Relaxed structures: amorphous SiO2/HfO2 with an oxide layer of 50% Cs and 50% Zr

Each slab has the added oxide between SiO2 below and HfO2 above. Learned potentials melted, quenched and relaxed it. DFT then relaxed only its middle, for up to 12 steps.

A slab (Cs4Hf24O106Si24Zr4), relaxed in r2SCAN:
162
Lattice="10.5 0 0 0 10.5 0 0 0 30" pbc="T T F"
O 8.038 7.598 5.427
O 9.515 9.741 5.449
O 1.297 8.131 5.512
O 1.614 5.299 5.63
O 1.598 0.231 5.677
O 8.597 4.931 5.812
O 2.584 2.646 5.926
O 6.602 9.758 5.906
Si 0.568 9.525 6.01
Si 8.099 9.102 6.057
O 4.185 0.449 6.388
O 0.085 3.268 6.424
Si 1.607 3.85 6.434
Si 8.619 6.443 6.391
Si 1.216 6.733 6.353
Si 2.69 1.112 6.509
O 10.165 6.702 6.792
Si 9.147 3.828 6.888
Si 5.559 10.349 7.045
O 7.977 2.748 7.054
O 0.426 9.484 7.636
O 2.138 6.81 7.688
O 8.351 9.051 7.668
O 6.371 1.012 7.793
O 7.773 6.522 7.763
O 2.039 4.202 7.953
O 2.243 1.185 8.079
Si 7.746 1.691 8.249
O 9.152 0.88 8.254
O 5.19 9.317 8.277
O 9.245 4.48 8.396
Si 9.56 9.828 8.424
Si 2.451 5.575 8.701
Si 8.066 5.465 8.944
O 4.051 5.562 8.946
O 6.657 4.666 9.023
Si 2.147 0.518 9.5
O 2.854 9.575 9.501
O 7.736 2.339 9.709
Si 5.165 4.63 9.693
Si 4.442 9.113 9.725
O 4.953 2.966 9.855
O 0.613 0.609 9.994
O 9.38 9.399 10.021
O 1.716 5.692 10.112
O 8.501 6.013 10.417
O 4.742 7.762 10.414
O 2.816 1.446 10.636
O 4.938 10.374 10.792
Si 10.082 10.467 11.047
Si 8.222 2.444 11.22
O 5.253 4.691 11.383
Si 5.35 3.03 11.463
O 1.747 7.931 11.509
Si 3.818 0.675 11.643
O 9.04 1.092 11.625
O 9.136 3.732 11.587
Si 1.646 6.316 11.611
Si 9.137 5.368 11.791
O 6.83 2.587 12.03
O 0.138 5.849 12.069
Cs 6.817 8.361 12.068
O 4.461 1.996 12.391
O 0.303 9.893 12.362
O 2.705 5.694 12.633
O 2.926 10.184 12.577
Si 1.713 9.058 12.677
Cs 1.27 2.797 13.108
O 8.278 5.835 13.068
O 5.976 5.173 14.051
O 1.637 8.333 14.068
Zr 3.942 5.663 14.257
Si 7.416 5.764 14.482
O 3.451 3.863 14.827
O 4.552 7.617 14.858
O 7.153 7.308 15.023
Cs 6.262 2.554 15.202
O 8.239 5.005 15.636
Cs 8.532 9.925 15.723
O 2.703 6.086 15.865
Si 5.745 7.413 15.941
O 3.238 9.849 15.882
O 1.6 2.144 16.003
Zr 2.234 8.137 16.013
O 0.448 4.85 16.276
Zr 2.226 4.06 16.473
O 5.466 5.956 16.627
O 0.461 8.871 16.567
Hf 2.869 0.915 16.911
O 5.946 8.578 17.025
O 4.257 2.328 17.141
Hf 9.379 5.321 17.331
O 2.238 7.968 18.204
O 9.405 3.555 18.296
O 7.669 6.281 18.276
O 9.575 0.237 18.412
O 1.594 0.396 18.445
O 1.694 3.336 18.391
O 10.048 6.975 18.424
O 4.175 0.168 18.507
O 6.736 3.555 18.451
O 6.703 0.356 18.595
Hf 5.8 5.449 18.562
Hf 0.304 8.877 18.582
Hf 0.12 1.959 18.861
Hf 5.379 2.038 18.892
Hf 5.445 9.108 18.931
O 4.284 4.213 19.077
O 4.743 7.088 19.155
Hf 8.153 0.127 20.012
Zr 2.895 7.356 20.019
O 9.259 8.851 20.032
Hf 2.826 0.204 20.128
Hf 2.7 3.667 20.092
Hf 8.092 3.665 20.077
Hf 8.467 6.915 20.069
O 3.93 1.945 20.295
O 9.232 1.931 20.306
O 9.349 5.234 20.409
O 1.986 5.534 20.444
O 6.775 8.953 20.428
O 4.016 9.094 20.438
O 1.381 1.943 20.53
O 6.736 5.436 20.497
O 1.452 8.982 20.451
O 6.698 2.017 20.564
O 2.644 0.207 22.182
O 7.895 0.207 22.187
O 2.642 3.707 22.184
O 7.894 3.707 22.188
O 2.645 7.207 22.181
O 7.896 7.206 22.187
O 0.116 0.207 22.375
O 5.366 0.207 22.379
O 0.114 3.708 22.379
O 5.364 3.705 22.378
O 0.115 7.208 22.378
O 5.368 7.206 22.378
Hf 1.23 1.958 22.666
Hf 6.482 1.957 22.671
Hf 1.23 5.459 22.665
Hf 6.481 5.455 22.669
Hf 1.232 8.957 22.663
Hf 6.482 8.957 22.668
Hf 3.894 0.205 23.768
Hf 9.147 0.206 23.77
Hf 3.893 3.705 23.769
Hf 9.145 3.706 23.773
Hf 3.895 7.206 23.766
Hf 9.145 7.207 23.771
O 2.599 1.959 24.141
O 7.851 1.959 24.146
O 2.598 5.461 24.14
O 7.849 5.458 24.145
O 2.6 8.96 24.138
O 7.85 8.959 24.144
O 5.041 1.956 24.196
O 10.293 1.955 24.192
O 5.039 5.455 24.191
O 10.292 5.457 24.194
O 5.041 8.955 24.191
O 10.293 8.957 24.191

A slab (Cs4Hf24O106Si24Zr4), relaxed in r2SCAN:
162
Lattice="10.5 0 0 0 10.5 0 0 0 30" pbc="T T F"
O 3.55 8.438 5.324
O 6.117 7.909 5.386
O 0.806 8.001 5.519
O 8.722 7.001 5.557
O 2.307 5.9 5.765
Si 2.321 7.546 5.946
O 5.354 0.035 5.983
O 6.654 5.325 6.026
Si 4.986 8.916 6.011
Si 7.18 6.887 6.116
O 6.625 2.439 6.388
Si 10.06 7.42 6.423
Si 6.469 0.862 6.908
O 7.717 10.283 6.852
O 0.992 3.598 6.959
Si 6.401 3.985 6.969
Si 1.484 5.181 7.014
O 0.138 6.085 7.183
O 4.889 4.062 7.538
O 9.618 8.591 7.474
O 7.299 7.582 7.602
O 2.421 7.739 7.561
O 4.834 8.659 7.617
Si 8.091 9.01 7.839
O 7.447 4.266 8.168
O 2.571 5.163 8.24
Si 1.266 2.675 8.294
O 0.709 1.144 8.406
Si 3.432 8.661 8.411
O 2.777 10.134 8.404
O 6.251 1.048 8.533
O 2.889 2.609 8.485
Si 3.678 4.028 8.605
Si 1.416 0.006 9.255
O 8.048 9.475 9.329
O 0.641 9.123 9.45
O 0.514 3.218 9.66
Si 7.125 4.427 9.786
Si 7.289 1.39 9.911
O 3.684 8.284 9.947
O 8.956 1.55 9.978
O 5.851 5.417 10.1
O 3.918 3.922 10.204
O 6.793 2.896 10.305
Si 10.434 1.994 10.617
O 8.248 5.161 10.646
O 9.747 7.087 10.557
O 1.164 0.814 10.693
Si 0.102 8.416 10.801
Si 7.961 9.365 10.934
O 7.033 0.236 11.104
Si 4.664 5.009 11.147
Si 3.094 7.692 11.32
O 7.389 7.896 11.335
O 3.536 6.151 11.356
O 1.491 7.874 11.439
Si 8.48 6.568 11.493
O 9.509 9.449 11.505
O 10.366 2.551 12.138
Cs 3.822 1.086 12.437
O 5.138 4.451 12.558
O 3.653 8.425 12.624
Cs 1.036 5.287 12.892
O 8.725 6.335 13.013
Si 10.333 2.037 13.719
O 0.63 0.667 13.851
O 8.76 1.826 14.014
Si 2.893 8.331 14.125
O 1.295 8.564 14.083
O 6.058 1.851 14.264
Zr 5.372 3.876 14.508
Cs 6.565 8.155 14.58
O 0.531 3.091 14.76
O 3.199 6.895 14.768
O 3.608 9.636 14.774
Si 7.485 2.146 14.957
O 3.562 3.125 14.999
O 7.316 3.718 15.289
Zr 0.665 9.93 15.457
O 5.214 5.381 15.723
O 9.151 9.515 15.809
Cs 9.334 5.799 15.888
Hf 2.049 2.931 16.154
O 7.705 1.26 16.327
O 2.096 0.883 16.365
Hf 3.719 6.266 16.681
O 1.956 4.854 16.831
O 1.585 8.68 16.791
Zr 3.706 9.968 16.768
Si 8.787 0.169 16.894
O 4.279 8.119 16.998
O 10.264 0.756 17.185
O 5.314 0.286 17.48
O 2.603 2.698 18.348
O 5.008 5.919 18.321
O 8.038 10.287 18.292
O 7.86 6.015 18.414
O 5.255 3.019 18.464
O 0.179 3.089 18.521
O 7.801 3.011 18.588
O 2.63 6.504 18.608
Zr 6.47 1.379 18.671
Hf 1.464 8.23 18.717
O 2.726 10.057 18.659
O 0.093 6.712 18.816
Hf 1.155 1.189 18.857
Hf 6.45 4.651 18.925
Hf 1.223 4.844 18.902
O 0.162 9.59 19.296
Hf 3.856 2.903 20.019
Hf 8.918 6.385 19.999
O 5.017 1.103 20.142
Hf 9.175 3.04 20.06
Hf 4.07 6.473 20.088
O 5.05 8.225 20.13
Hf 8.944 10.067 20.15
Hf 3.983 9.851 20.238
O 10.196 1.302 20.258
O 10.227 4.766 20.317
O 2.488 4.605 20.441
O 7.66 1.182 20.517
O 5.054 4.657 20.471
O 8.169 8.227 20.52
O 2.431 1.291 20.562
O 7.71 4.71 20.601
O 2.482 8.229 20.564
O 3.643 2.966 22.223
O 8.892 2.964 22.222
O 3.644 6.455 22.222
O 8.892 6.461 22.221
O 3.646 9.956 22.217
O 8.899 9.958 22.221
O 1.113 2.959 22.413
O 6.364 2.961 22.416
O 1.114 6.458 22.413
O 6.365 6.458 22.418
O 1.119 9.959 22.42
O 6.369 9.957 22.41
Hf 2.23 1.21 22.702
Hf 7.482 1.211 22.698
Hf 2.233 4.71 22.704
Hf 7.482 4.71 22.704
Hf 2.233 8.208 22.7
Hf 7.485 8.208 22.703
Hf 4.895 2.959 23.809
Hf 10.144 2.959 23.807
Hf 4.896 6.457 23.81
Hf 10.147 6.458 23.807
Hf 4.898 9.956 23.802
Hf 10.146 9.958 23.809
O 0.789 1.21 24.231
O 3.599 1.211 24.173
O 6.04 1.206 24.223
O 8.847 1.213 24.174
O 0.794 4.706 24.23
O 3.6 4.716 24.183
O 6.044 4.705 24.234
O 8.851 4.716 24.18
O 0.795 8.206 24.23
O 3.602 8.209 24.172
O 6.045 8.21 24.23
O 8.853 8.211 24.179

A slab (Cs4Hf24O106Si24Zr4), relaxed in r2SCAN:
162
Lattice="10.5 0 0 0 10.5 0 0 0 30" pbc="T T F"
O 10.174 3.996 5.334
O 0.719 6.55 5.402
O 10.313 9.225 5.495
O 7.575 3.194 5.636
O 9.475 1.37 5.725
O 2.319 4.42 5.712
O 6.128 1.006 5.812
Si 9.132 2.937 6.042
O 4.923 3.544 5.987
Si 0.816 5 5.966
Si 0.765 8.012 6.105
O 2.261 8.677 6.166
Si 6.217 2.586 6.313
O 4.152 6.164 6.255
Si 10.264 0.127 6.379
O 5.412 8.695 6.389
Si 3.755 4.588 6.485
O 3.888 0.28 6.565
O 1.303 0.606 6.595
Si 5.433 10.312 6.706
Si 2.505 10.096 6.968
Si 4.936 7.294 7.131
O 9.269 3.171 7.647
O 0.504 5.069 7.564
O 6.242 6.45 7.578
O 0.287 7.834 7.65
O 9.679 10.195 7.842
O 6.409 2.52 7.938
O 3.454 4.271 8.049
O 8.171 8.088 7.999
O 6.099 10.469 8.189
Si 9.75 4.507 8.432
O 4.032 7.667 8.435
Si 9.619 8.668 8.4
O 8.523 5.543 8.558
Si 7.463 6.754 8.571
O 2.544 9.824 8.56
Si 6.594 1.3 8.999
O 8.113 1.046 9.496
Si 3.342 8.688 9.458
Si 3.434 3.958 9.616
O 2.294 2.749 9.834
O 10.275 4.029 9.865
O 9.507 9.125 9.988
O 7.034 7.098 10.097
O 5.655 1.223 10.352
O 4.748 4.067 10.388
O 2.397 7.73 10.368
O 4.511 9.332 10.356
O 2.171 4.965 10.511
Si 1.107 3.555 10.6
Si 8.628 10.406 10.564
Si 5.612 10.25 11.09
O 7.193 9.794 11.152
Si 2.04 6.471 11.317
O 7.752 5.151 11.592
O 0.453 6.435 11.559
Si 7.392 6.747 11.645
O 9.487 0.71 11.677
O 0.654 2.851 11.956
O 8.739 7.476 12.299
O 5.106 10.34 12.619
Si 9.925 1.968 12.686
O 2.862 6.361 12.681
O 6.228 7.047 12.705
O 8.561 2.928 12.762
Cs 4.622 3.132 12.882
Si 10.054 6.708 12.901
Si 8.177 4.484 13.008
O 9.541 5.27 13.502
O 2.669 9.279 13.498
Si 4.188 9.739 13.847
O 0.496 7.416 13.997
O 10.296 1.484 14.12
O 6.998 4.757 14.082
Cs 7.876 10.3 14.237
Zr 2.53 7.478 14.377
O 4.693 8.328 14.505
Zr 6.151 6.638 14.707
O 4.221 0.456 14.881
O 7.622 7.784 15.318
O 4.053 6.189 15.647
O 3.061 2.863 15.66
Cs 9.332 3.528 16.169
Zr 4.762 1.801 16.269
O 1.364 5.384 16.326
Cs 1.197 0.443 16.434
O 2.145 8.044 16.369
O 6.942 5.826 16.618
Hf 3.137 4.473 16.681
O 6.369 0.652 16.774
O 5.298 3.691 16.783
O 5.721 8.343 17.219
Hf 3.849 7.575 17.413
Zr 7.655 7.694 17.366
Hf 0.635 6.823 17.488
O 9.646 8.292 17.721
O 4.139 1.208 18.015
Hf 6.105 4.939 18.137
O 9.78 5.654 18.421
O 4.36 5.855 18.378
Hf 5.775 10.244 18.397
O 2.965 3.722 18.495
O 3.858 9.204 18.567
O 2.121 6.807 18.725
O 9.515 2.19 18.83
O 7.59 9.36 18.827
O 7.16 6.515 19.067
O 7.263 3.933 19.384
O 6.245 1.296 19.641
O 1.87 1.371 19.618
O 0.911 9.196 19.629
Hf 3.688 2.084 19.789
Hf 9.45 9.156 19.768
Hf 8.641 5.571 20.033
Hf 7.942 2.139 20.13
Hf 2.913 5.351 20.112
Hf 0.412 2.466 20.239
Hf 2.775 9.104 20.256
O 1.32 4.199 20.393
O 3.982 0.242 20.697
O 9.348 0.524 20.701
O 4.241 3.894 20.679
O 3.644 7.327 20.72
O 9.351 7.383 20.664
O 9.265 3.751 20.81
O 2.76 2.133 22.336
O 8.011 2.135 22.341
O 2.752 5.619 22.339
O 8.002 5.619 22.341
O 2.759 9.123 22.338
O 8.011 9.123 22.339
O 0.035 2.125 22.531
O 5.286 2.128 22.533
O 0.028 5.621 22.535
O 5.278 5.627 22.54
O 0.035 9.119 22.527
O 5.281 9.124 22.534
Hf 4.17 0.377 22.822
Hf 9.421 0.372 22.821
Hf 4.165 3.875 22.826
Hf 9.411 3.872 22.826
Hf 4.165 7.374 22.826
Hf 9.416 7.37 22.823
Hf 1.502 2.124 23.919
Hf 6.753 2.127 23.923
Hf 1.497 5.619 23.923
Hf 6.748 5.624 23.926
Hf 1.501 9.12 23.919
Hf 6.751 9.124 23.921
O 0.354 0.37 24.346
O 2.793 0.376 24.287
O 5.604 0.375 24.349
O 8.044 0.377 24.288
O 2.788 3.873 24.297
O 8.038 3.875 24.302
O 2.789 7.372 24.294
O 8.041 7.372 24.292
O 0.347 3.871 24.352
O 5.597 3.875 24.355
O 0.35 7.373 24.351
O 5.6 7.379 24.356

A slab (Cs4Hf24O106Si24Zr4), relaxed in r2SCAN:
162
Lattice="10.5 0 0 0 10.5 0 0 0 30" pbc="T T F"
O 3.506 0.895 5.228
O 6.03 0.002 5.355
O 0.724 1.404 5.379
O 8.492 1.073 5.456
O 3.828 8.836 5.667
Si 4.524 10.298 5.891
Si 2.151 1.126 6.111
Si 9.848 1.529 6.236
O 1.508 7.546 6.229
Si 7.138 0.727 6.301
O 4.62 3.964 6.341
O 7.426 4.479 6.285
O 1.972 4.996 6.437
O 9.909 5.659 6.519
O 9.697 3.078 6.642
Si 2.565 8.672 6.712
O 1.912 10.171 6.833
O 6.497 2.115 6.872
Si 6.124 3.7 6.943
Si 0.924 6.165 6.903
O 2.488 2.455 7.007
Si 3.104 3.962 7.008
Si 8.919 4.444 6.99
O 4.598 0.019 7.529
O 9.974 0.565 7.549
O 7.571 10.186 7.485
O 3.237 8.404 8.186
Si 8.942 10.105 8.367
O 6.092 4.233 8.487
O 3.309 4.565 8.473
O 0.801 6.593 8.472
O 8.658 4.427 8.609
O 9.435 8.549 8.601
Si 4.135 9.627 8.814
O 5.29 8.584 9.338
Si 4.712 4.405 9.412
O 7.149 6.572 9.387
Si 10.387 7.515 9.449
O 3.585 0.312 9.785
O 8.688 0.275 9.812
Si 8.259 5.453 9.838
Si 5.847 7.232 10.088
Cs 1.011 2.679 10.201
O 4.53 2.923 10.179
O 4.866 5.863 10.188
O 9.506 6.421 10.258
O 0.809 8.442 10.383
Si 4.483 1.363 10.742
O 5.866 0.481 10.794
O 7.839 4.511 11.052
Si 8.836 0.507 11.427
O 6.307 8.04 11.443
O 8.724 2.086 11.725
O 10.36 0.025 11.768
Si 0.81 9.189 11.833
Si 6.217 9.679 11.781
O 1.013 4.715 12.083
O 3.718 1.319 12.173
O 2.333 9.596 12.159
O 7.74 10.071 12.208
Si 7.911 3.429 12.329
O 4.973 9.645 12.824
O 0.177 8.141 12.852
O 6.561 3.162 13.028
Si 3.492 10.38 12.998
Si 10.464 4.984 13.157
O 9.082 4.199 13.292
O 0.106 6.058 14.338
Si 0.316 7.745 14.436
O 3.203 0.037 14.538
O 1.784 8.093 14.956
O 2.119 2.61 15.059
Cs 5.979 7.784 15.082
O 9.557 8.32 15.235
Zr 4.025 1.936 15.636
O 5.478 0.589 15.817
O 0.509 0.45 15.932
Si 1.34 1.814 16.263
Cs 8.639 5.191 16.541
Cs 2.507 5.494 16.452
Zr 2.43 9.441 16.471
O 8.355 0.823 16.688
Zr 9.536 9.694 16.823
O 2.726 0.996 16.859
O 4.401 3.119 17.102
O 4.004 8.514 17.14
Zr 6.638 0.245 17.342
O 0.689 2.873 17.265
O 7.655 8.86 17.267
O 0.8 8.657 17.357
O 6.358 1.661 18.82
O 6.005 7.096 18.989
O 9.485 7.14 19.03
O 9.519 9.683 18.989
O 6.094 4.233 19.147
O 2.542 4.398 19.058
O 9.405 4.352 19.101
O 2.473 7.114 19.061
O 5.95 9.645 19.06
O 2.517 9.66 19.077
O 2.498 1.936 19.186
O 9.455 1.865 19.184
Hf 4.192 3.133 19.229
Hf 4.216 8.273 19.288
Hf 0.727 2.987 19.364
Hf 7.723 8.218 19.357
Hf 0.778 8.278 19.415
Hf 7.801 3.014 19.593
Hf 9.527 0.442 20.637
Hf 2.557 0.485 20.6
Hf 2.505 5.694 20.606
Hf 5.978 5.683 20.582
Hf 9.509 5.704 20.608
Hf 6.022 0.424 20.657
O 4.405 1.605 20.652
O 4.257 6.822 20.784
O 7.732 6.775 20.822
O 0.758 1.534 20.862
O 0.741 6.8 20.855
O 7.727 1.567 21.011
O 0.747 4.279 21.019
O 4.245 4.294 21.012
O 0.73 9.531 21.042
O 4.276 9.547 21.032
O 7.767 9.501 20.992
O 7.778 4.291 21.132
O 2.508 0.172 22.737
O 6.011 0.173 22.738
O 9.512 0.174 22.733
O 2.499 5.423 22.729
O 6.004 5.422 22.725
O 9.514 5.422 22.729
O 2.511 2.896 22.93
O 6.015 2.897 22.927
O 9.513 2.896 22.931
O 2.506 8.147 22.93
O 6.008 8.146 22.921
O 9.507 8.148 22.924
Hf 0.761 4.013 23.217
Hf 4.261 4.012 23.211
Hf 7.764 4.011 23.214
Hf 0.757 9.264 23.218
Hf 4.258 9.264 23.221
Hf 7.759 9.264 23.217
Hf 2.512 1.427 24.32
Hf 6.013 1.429 24.32
Hf 9.513 1.425 24.321
Hf 2.504 6.674 24.314
Hf 6.006 6.677 24.31
Hf 9.507 6.678 24.314
O 0.76 0.133 24.692
O 4.261 0.134 24.694
O 7.766 0.133 24.691
O 0.764 2.576 24.748
O 4.265 2.576 24.74
O 7.762 2.577 24.747
O 0.758 5.384 24.691
O 4.254 5.383 24.68
O 7.757 5.386 24.681
O 0.753 7.827 24.744
O 4.259 7.824 24.742
O 7.754 7.826 24.741

A slab (Cs4Hf24O106Si24Zr4), relaxed in r2SCAN:
162
Lattice="10.5 0 0 0 10.5 0 0 0 30" pbc="T T F"
O 3.889 1.062 5.536
O 4.682 3.587 5.452
O 5.248 6.187 5.529
O 7.399 4.626 5.564
O 4.439 8.883 5.626
O 2.062 2.992 5.889
Si 5.783 4.693 5.947
O 0.279 1.008 5.969
O 9.86 3.636 6.14
Si 3.622 2.554 6.175
O 8.658 9.953 6.225
O 9.553 6.292 6.298
Si 5.192 7.603 6.324
Si 4.602 10.347 6.333
O 6.201 0.14 6.501
Si 0.587 2.57 6.461
Si 8.778 4.847 6.464
O 6.732 8.081 6.601
O 0.325 8.695 6.736
Si 10.162 10.208 6.766
Si 7.301 9.563 7.004
Si 10.303 7.266 7.389
O 5.727 4.439 7.54
O 4.367 7.405 7.695
O 3.867 2.398 7.795
O 4.069 10.345 7.879
O 8.222 4.952 8.011
O 1.017 6.368 8.005
O 0.714 2.523 8.076
O 10.142 0.188 8.32
O 9.318 7.638 8.634
O 7.586 9.566 8.606
Si 6.739 4.906 8.697
Si 4.22 1.172 8.821
Si 10.347 1.604 9.087
Si 4.479 6.776 9.168
O 5.974 6.174 9.334
O 8.913 2.308 9.42
O 3.233 5.717 9.371
O 5.665 1.334 9.543
Si 1.657 6.183 9.516
Si 8.497 8.64 9.636
O 6.833 3.879 9.918
O 3.151 1.008 10.009
O 4.333 8.005 10.18
O 1.741 7.596 10.333
O 0.837 5.069 10.405
O 0.591 1.483 10.471
Si 8.075 3.093 10.557
O 9.51 9.481 10.633
O 7.597 7.827 10.736
Si 6.091 1.009 11.089
Si 3.08 8.014 11.216
O 6.462 9.988 11.261
O 8.976 4.199 11.353
O 7.309 2.014 11.531
Si 3.306 0.59 11.573
Si 0.009 4.65 11.76
O 3.04 9.526 11.784
O 4.756 1.202 12.02
Si 6.934 8.633 12.032
Si 0.672 1.661 12.059
Si 9.671 9.537 12.267
O 2.186 1.327 12.434
O 0.535 3.243 12.428
O 3.356 6.971 12.371
Cs 3.787 4.063 12.623
O 10.14 0.569 12.688
O 0.142 5.832 12.842
O 0.214 8.464 12.87
O 8.229 9.181 12.922
O 5.888 7.933 12.977
Si 0.497 7.149 13.821
Zr 4.118 7.493 14.249
O 1.998 7.305 14.441
Cs 7.691 4 14.555
O 3.134 1.948 14.713
O 5.008 5.806 14.807
O 4.327 9.319 14.998
O 10.211 7.029 15.218
O 2.345 4.795 15.666
O 10.356 3.189 15.783
Zr 4.079 0.599 15.872
Cs 7.322 8.504 15.866
O 5.937 1.453 15.973
Hf 1.883 2.844 15.984
Zr 4.259 5.046 16.575
Zr 1.433 6.679 16.572
O 3.416 6.952 16.705
O 2.323 0.876 16.92
Cs 10.188 10.403 16.93
O 3.593 3.132 17.138
O 6.143 4.071 17.086
O 8.674 5.43 17.503
Hf 9.9 3.823 17.608
Hf 6.327 1.843 17.845
O 6.054 6.976 17.816
O 4.625 0.382 17.99
O 0.936 5.279 17.977
O 1.071 2.693 18.062
O 1.13 7.989 18.055
O 7.498 0.185 18.19
O 8.319 2.643 18.171
Hf 6.959 5.331 18.39
Hf 2.847 1.946 18.699
O 4.362 5.3 18.668
O 4.827 2.368 19.273
Hf 4.743 7.294 19.361
O 3.397 8.785 19.7
O 6.725 3.804 19.839
O 9.759 9.052 19.778
O 9.957 3.907 19.859
O 6.108 8.839 19.91
Hf 1.229 4.937 19.965
Hf 1.002 8.177 19.999
Hf 7.986 9.947 19.961
Hf 4.675 10.348 19.974
O 2.724 3.571 20.098
Hf 4.696 4.138 20.212
Hf 8.431 2.798 20.257
O 2.928 0.846 20.425
O 5.999 6.102 20.434
O 10.445 6.513 20.415
O 6.526 0.949 20.539
O 9.362 1.077 20.453
O 2.711 6.371 20.453
O 1.105 4.877 22.126
O 4.604 4.877 22.125
O 8.099 4.879 22.128
O 1.114 10.128 22.122
O 4.615 10.127 22.127
O 8.11 10.129 22.123
O 1.107 2.157 22.316
O 4.608 2.155 22.323
O 8.107 2.159 22.32
O 1.108 7.406 22.32
O 4.61 7.406 22.322
O 8.109 7.407 22.321
Hf 2.857 1.043 22.606
Hf 6.358 1.042 22.609
Hf 9.857 1.044 22.602
Hf 2.858 6.293 22.607
Hf 6.357 6.292 22.61
Hf 9.857 6.293 22.609
Hf 1.105 3.628 23.709
Hf 4.604 3.631 23.711
Hf 8.104 3.629 23.713
Hf 1.111 8.881 23.708
Hf 4.612 8.88 23.712
Hf 8.111 8.88 23.71
O 2.852 2.485 24.132
O 6.356 2.482 24.137
O 9.857 2.481 24.133
O 2.853 4.928 24.083
O 6.348 4.925 24.087
O 9.85 4.925 24.083
O 2.86 7.736 24.132
O 6.362 7.732 24.137
O 9.861 7.734 24.136
O 2.862 10.179 24.083
O 6.364 10.176 24.085
O 9.86 10.176 24.075

A slab (Cs4Hf24O106Si24Zr4), relaxed in r2SCAN:
162
Lattice="10.5 0 0 0 10.5 0 0 0 30" pbc="T T F"
O 6.951 3.549 5.307
O 6.337 0.711 5.377
O 8.089 6.135 5.633
O 4.456 2.57 5.678
O 9.718 8.455 5.689
Si 6.037 2.273 5.818
O 1.895 8.942 5.841
O 7.079 8.586 5.859
O 0.237 0.528 5.984
Si 8.378 7.651 6.224
O 2.039 2.406 6.314
Si 7.242 4.876 6.279
Si 0.393 9.435 6.283
O 4.548 9.423 6.348
Si 6.135 9.835 6.298
O 3.613 6.975 6.368
O 5.799 5.492 6.673
Si 3.227 8.515 6.696
O 9.952 2.892 6.805
Si 0.662 1.818 6.89
Si 3.451 2.865 6.933
O 3.433 4.455 7.215
Si 4.321 5.8 7.239
O 6.229 2.314 7.416
O 8.01 4.345 7.624
O 8.595 7.397 7.812
O 6.647 10.227 7.795
O 0.296 9.447 7.896
Si 8.977 3.139 8.088
O 2.76 8.645 8.27
Si 6.831 1.205 8.416
O 3.767 2.085 8.35
O 0.946 1.65 8.501
O 8.358 1.677 8.519
O 4.397 6.359 8.735
Si 1.286 8.733 8.957
O 0.512 7.299 9.134
Si 9.342 7.261 9.251
O 9.915 3.484 9.385
O 5.872 1.193 9.744
Si 4.344 1.774 9.822
Si 0.746 2.663 9.767
O 8.85 5.861 9.85
O 1.925 3.705 10.198
Si 4.772 6.47 10.307
O 8.916 8.449 10.272
O 1.411 9.532 10.344
O 6.275 5.969 10.494
O 4.508 3.199 10.553
O 3.266 0.874 10.667
O 4.589 7.971 10.942
O 0.682 1.583 10.983
Si 3.244 4.024 11.116
O 3.619 5.584 11.086
Si 7.773 5.556 11.061
Si 1.776 0.379 11.157
O 7.85 4.12 11.658
O 6.872 9.024 11.786
Si 8.393 8.354 11.858
O 8.217 6.741 12.145
Cs 8.075 1.332 12.22
Si 5.429 8.49 12.264
O 3.034 3.507 12.629
O 1.587 10.48 12.704
Cs 1.184 7.327 12.811
O 9.31 9.093 12.882
O 5.649 7.139 13.165
O 4.685 9.557 13.219
Si 3.135 2.993 14.144
Si 1.78 0.294 14.276
O 3.082 1.356 14.26
Cs 8.459 4.647 14.33
O 3.529 6.309 14.482
Si 5.064 6.79 14.614
O 1.8 3.606 14.859
O 2.414 9.518 15.002
O 0.612 1.008 15.14
O 4.375 3.441 15.068
Zr 4.405 9.937 15.22
O 5.904 0.794 15.405
O 5.947 5.754 15.457
O 5.237 8.123 15.635
Zr 2.713 5.338 16.024
O 0.958 6.145 15.983
Zr 5.402 2.28 16.524
Zr 1.009 2.514 16.506
O 7.141 3.222 16.686
O 8.3 6.64 16.747
Cs 8.734 9.836 16.723
O 10.141 3.762 16.81
O 3.765 0.576 17.073
O 2.726 3.489 17.25
Hf 6.389 6.746 17.178
Hf 10.036 5.884 17.387
O 3.726 6.377 17.387
O 6.449 8.409 18.292
O 1.199 1.664 18.512
O 6.014 2.022 18.514
O 6.303 5.256 18.523
Hf 7.598 3.502 18.638
O 0.021 7.379 18.601
O 1.291 5.262 18.731
O 2.142 8.835 18.825
Hf 2.853 0.2 18.884
O 9.048 4.965 19.03
Hf 2.709 6.902 19.058
Hf 2.407 3.547 19.269
O 8.902 2.289 19.44
O 9.637 10.206 19.749
O 3.565 2.006 19.85
O 4.51 10.189 19.834
O 3.64 4.911 19.896
O 4.416 7.306 20.01
Hf 0.227 8.662 20.232
Hf 5.933 8.721 20.166
Hf 10.458 1.45 20.263
Hf 5.48 1.506 20.34
Hf 5.496 5.468 20.37
Hf 10.398 5.622 20.402
O 6.484 3.531 20.631
O 1.521 0.025 20.744
O 1.018 3.442 20.725
O 6.785 0.013 20.819
O 1.576 6.926 20.807
O 6.758 6.966 20.857
O 9.474 7.213 20.901
O 0.263 1.746 22.442
O 5.512 1.746 22.448
O 0.263 5.247 22.443
O 5.513 5.246 22.449
O 0.264 8.745 22.444
O 5.513 8.745 22.448
O 2.79 1.741 22.644
O 8.038 1.741 22.644
O 2.791 5.241 22.642
O 8.039 5.242 22.643
O 2.792 8.741 22.64
O 8.041 8.74 22.644
Hf 1.678 3.491 22.927
Hf 6.927 3.491 22.932
Hf 1.678 6.991 22.926
Hf 6.927 6.991 22.932
Hf 1.679 10.491 22.927
Hf 6.928 10.49 22.933
Hf 4.263 1.74 24.033
Hf 9.516 1.741 24.028
Hf 4.263 5.24 24.032
Hf 9.515 5.241 24.029
Hf 4.263 8.74 24.031
Hf 9.516 8.739 24.03
O 0.31 3.492 24.399
O 5.559 3.493 24.407
O 0.311 6.994 24.401
O 5.559 6.994 24.406
O 0.31 10.495 24.4
O 5.559 10.493 24.405
O 3.118 3.492 24.455
O 8.37 3.491 24.455
O 3.117 6.991 24.454
O 8.37 6.99 24.457
O 3.118 10.491 24.455
O 8.37 10.491 24.456
